Relaxed structures: P42/mnm V8N(100) on Fm-3m TiN(100)

1 cell of V8N(100) on 3 of TiN(100), with [001] along [011]; the film is strained by +3.5% and +1.3% in the plane and −2.7% along its normal. The learned potential PET-MAD placed the film on the substrate, for up to three pairs of terminations. DFT then relaxed up to 6 Å on each side of the interface, with the rest of the substrate held and the rest of the film rigid, and the same atoms of each slab alone.

The interface (21 N, 18 Ti and 24 V atoms), relaxed in r2SCAN+rVV10:
63
Lattice="2.9929 0 0 0 8.9787 0 0 0 38.4" pbc="T T F"
N 0.001 0 7.414
N 0.001 2.993 7.414
N 0.001 5.985 7.414
Ti 1.496 1.494 7.596
Ti 1.496 4.487 7.596
Ti 1.496 7.48 7.596
N 1.496 1.495 9.577
Ti 2.991 2.991 9.597
N 1.496 4.488 9.577
Ti 2.991 5.984 9.597
N 1.496 7.481 9.577
Ti 2.991 8.977 9.597
Ti 1.494 1.496 11.678
N 2.992 2.992 11.707
Ti 1.494 4.489 11.678
N 2.992 5.984 11.707
Ti 1.494 7.482 11.678
N 2.992 8.977 11.707
Ti 2.991 0.008 13.815
N 1.495 1.502 13.795
Ti 2.991 2.992 13.794
N 1.495 4.482 13.782
Ti 2.991 5.983 13.805
N 1.495 7.487 13.783
N 2.991 0.008 15.891
Ti 1.495 1.515 15.918
N 2.991 2.989 15.94
Ti 1.495 4.472 15.887
N 2.991 5.987 15.862
Ti 1.495 7.485 15.877
Ti 2.992 6.018 17.866
Ti 2.992 8.953 17.912
N 1.495 4.532 17.988
N 1.495 1.451 18.058
Ti 2.992 2.988 18.074
N 1.495 7.48 18.245
V 1.496 4.845 19.911
V 1.495 1.233 20.031
V 2.992 7.361 20.192
V 2.992 3.089 20.748
N 1.496 6.418 21.125
V 2.992 5.582 22.232
V 2.992 0.898 22.339
V 1.496 3.167 22.497
V 1.496 7.897 22.487
V 2.992 3.423 24.276
V 1.496 5.519 24.483
V 0 7.647 24.514
V 1.496 0.978 24.56
N 2.992 2.002 25.545
V 1.496 3.001 26.502
V 2.991 5.33 26.494
V 1.497 7.516 26.642
V 2.992 0.589 26.845
V 1.494 5.152 28.46
V 2.992 3.018 28.648
V 1.495 0.812 28.754
V 2.988 7.519 28.885
N 1.49 6.521 29.955
V 2.988 5.266 30.439
V 1.496 3.066 30.591
V 2.992 0.962 30.706
V 1.489 8.089 31.048

The strained slab of P42/mnm V8N(100) alone (3 N and 24 V atoms), relaxed in r2SCAN+rVV10:
27
Lattice="2.9929 0 0 0 8.9787 0 0 0 25.6" pbc="T T F"
V 1.499 4.981 7.217
V 1.501 0.918 7.713
V 0.004 3.075 7.652
V 0.003 7.637 7.862
N 1.499 6.416 8.449
V 0.003 5.43 9.498
V 1.5 3.16 9.569
V 0.003 0.97 9.652
V 1.499 7.795 9.885
V 0.002 3.371 11.473
V 1.499 5.435 11.722
V 1.499 0.975 11.835
V 0.003 7.598 11.843
N 0.002 1.989 12.8
V 0.001 5.317 13.748
V 1.498 2.988 13.756
V 1.5 7.503 13.896
V 0.002 0.577 14.099
V 1.496 5.14 15.714
V 0.002 3.005 15.902
V 1.498 0.799 16.008
V 2.99 7.506 16.139
N 1.493 6.508 17.209
V 2.991 5.253 17.693
V 1.499 3.053 17.845
V 0.002 0.949 17.96
V 1.492 8.076 18.302

The interface (21 N, 18 Ti and 24 V atoms), relaxed in r2SCAN+rVV10:
63
Lattice="2.9929 0 0 0 8.9787 0 0 0 38.4" pbc="T T F"
N 0.001 0 7.223
N 0.001 2.993 7.223
N 0.001 5.985 7.223
Ti 1.496 1.494 7.405
Ti 1.496 4.487 7.405
Ti 1.496 7.48 7.405
N 1.496 1.495 9.386
Ti 2.991 2.991 9.406
N 1.496 4.488 9.386
Ti 2.991 5.984 9.406
N 1.496 7.481 9.386
Ti 2.991 8.977 9.406
Ti 1.494 1.496 11.486
N 2.992 2.992 11.516
Ti 1.494 4.489 11.486
N 2.992 5.984 11.516
Ti 1.494 7.482 11.486
N 2.992 8.977 11.516
N 1.496 1.488 13.598
Ti 2.99 2.987 13.594
N 1.5 4.494 13.581
Ti 0.007 5.999 13.602
N 1.5 7.485 13.627
Ti 0 8.971 13.603
N 0.002 2.985 15.648
Ti 1.483 1.448 15.726
Ti 1.508 4.516 15.687
N 0.01 6.009 15.719
Ti 1.507 7.505 15.749
N 0 8.964 15.79
Ti 2.972 3.025 17.65
N 1.528 4.506 17.72
N 1.453 1.508 17.789
Ti 0.061 6.021 17.792
N 1.516 7.458 17.992
Ti 2.955 8.926 18.003
V 1.033 1.979 19.663
V 1.716 4.482 19.66
V 1.626 7.071 20.208
V 0.278 8.962 21.021
V 0.316 4.313 21.508
V 2.014 2.129 21.555
N 1.774 5.671 21.676
V 0.242 6.642 22.826
V 1.767 8.825 23.059
V 0.307 2.079 23.36
V 1.8 4.347 23.436
V 0.27 8.669 24.993
V 1.766 6.622 25.268
V 1.766 2.08 25.372
V 0.268 4.411 25.378
N 0.269 1.079 26.325
V 1.765 0.061 27.245
V 0.268 6.692 27.253
V 1.766 4.502 27.413
V 0.269 2.45 27.686
V 1.766 6.889 29.179
V 0.268 0.013 29.378
V 1.764 2.207 29.602
V 0.269 4.627 29.587
N 1.764 5.484 30.656
V 0.272 6.733 31.151
V 1.767 8.908 31.205

The strained slab of P42/mnm V8N(100) alone (3 N and 24 V atoms), relaxed in r2SCAN+rVV10:
27
Lattice="2.9929 0 0 0 8.9787 0 0 0 25.6" pbc="T T F"
V 1.558 4.255 6.766
V 0.467 2.441 6.897
V 1.839 6.872 8.273
V 0.334 8.937 8.597
V 1.872 2.195 8.784
V 0.299 4.415 8.828
N 1.795 5.588 9.646
V 0.316 6.602 10.589
V 1.81 8.851 10.589
V 0.312 2.072 10.764
V 1.815 4.203 11.006
V 0.311 8.645 12.551
V 1.808 6.598 12.825
V 1.808 2.057 12.93
V 0.31 4.387 12.935
N 0.31 1.056 13.883
V 1.806 0.038 14.803
V 0.31 6.668 14.81
V 1.808 4.478 14.97
V 0.311 2.426 15.243
V 1.808 6.865 16.737
V 0.31 8.968 16.936
V 0.31 4.603 17.145
V 1.806 2.183 17.16
N 1.806 5.461 18.213
V 0.314 6.709 18.708
V 1.809 8.884 18.762

The interface (21 N, 18 Ti and 24 V atoms), relaxed in r2SCAN+rVV10:
63
Lattice="2.9929 0 0 0 8.9787 0 0 0 38.4" pbc="T T F"
N 0.001 0 7.002
N 0.001 2.993 7.002
N 0.001 5.985 7.002
Ti 1.496 1.494 7.185
Ti 1.496 4.487 7.185
Ti 1.496 7.48 7.185
N 1.496 1.495 9.166
Ti 2.991 2.991 9.186
N 1.496 4.488 9.166
Ti 2.991 5.984 9.186
N 1.496 7.481 9.166
Ti 2.991 8.977 9.186
Ti 1.494 1.496 11.266
N 2.992 2.992 11.295
Ti 1.494 4.489 11.266
N 2.992 5.984 11.295
Ti 1.494 7.482 11.266
N 2.992 8.977 11.295
N 1.495 1.49 13.374
Ti 2.988 2.988 13.381
N 1.49 4.487 13.37
Ti 2.991 5.991 13.399
N 1.495 7.479 13.373
Ti 2.99 8.961 13.387
N 2.986 2.988 15.443
Ti 1.509 1.463 15.497
Ti 1.471 4.496 15.494
N 2.977 5.991 15.539
Ti 1.491 7.491 15.469
N 0.006 8.957 15.537
N 1.532 1.471 17.549
Ti 2.968 2.999 17.462
N 1.442 4.495 17.588
Ti 2.923 6.032 17.587
N 1.496 7.478 17.632
Ti 0.076 8.931 17.687
V 1.739 1.681 19.503
V 1.027 4.109 19.52
N 0.243 0.364 19.961
V 0.339 6.092 21.085
V 1.783 8.501 21.082
V 0.379 1.755 21.546
V 2.063 3.916 21.45
V 1.879 6.319 23.029
V 0.363 8.37 23.293
V 1.888 1.558 23.452
V 0.385 3.902 23.511
N 1.883 4.959 24.398
V 1.879 8.279 25.35
V 0.383 5.95 25.357
V 0.383 1.512 25.463
V 1.88 3.566 25.738
V 0.382 8.07 27.27
V 1.881 5.951 27.508
V 1.876 1.491 27.674
V 0.384 3.741 27.701
N 0.379 0.508 28.604
V 0.385 6.084 29.492
V 1.876 8.308 29.486
V 1.88 3.804 29.68
V 0.378 1.736 30.038
V 1.882 6.191 31.354
V 0.384 8.143 31.448

The strained slab of P42/mnm V8N(100) alone (3 N and 24 V atoms), relaxed in r2SCAN+rVV10:
27
Lattice="2.9929 0 0 0 8.9787 0 0 0 25.6" pbc="T T F"
V 0.358 3.741 6.836
V 1.854 1.597 6.874
N 0.358 0.325 7.407
V 0.357 6.043 8.441
V 1.854 8.463 8.453
V 1.854 3.852 8.662
V 0.357 1.768 8.855
V 1.853 6.27 10.336
V 0.357 8.334 10.641
V 1.853 1.534 10.801
V 0.357 3.885 10.807
N 1.853 4.912 11.709
V 0.356 5.91 12.669
V 1.852 8.239 12.661
V 0.356 1.472 12.775
V 1.854 3.526 13.05
V 0.355 8.03 14.582
V 1.854 5.911 14.819
V 1.849 1.451 14.986
V 0.357 3.701 15.013
N 0.352 0.468 15.916
V 0.358 6.044 16.804
V 1.849 8.268 16.798
V 1.853 3.764 16.992
V 0.351 1.696 17.35
V 1.855 6.151 18.665
V 0.357 8.103 18.76
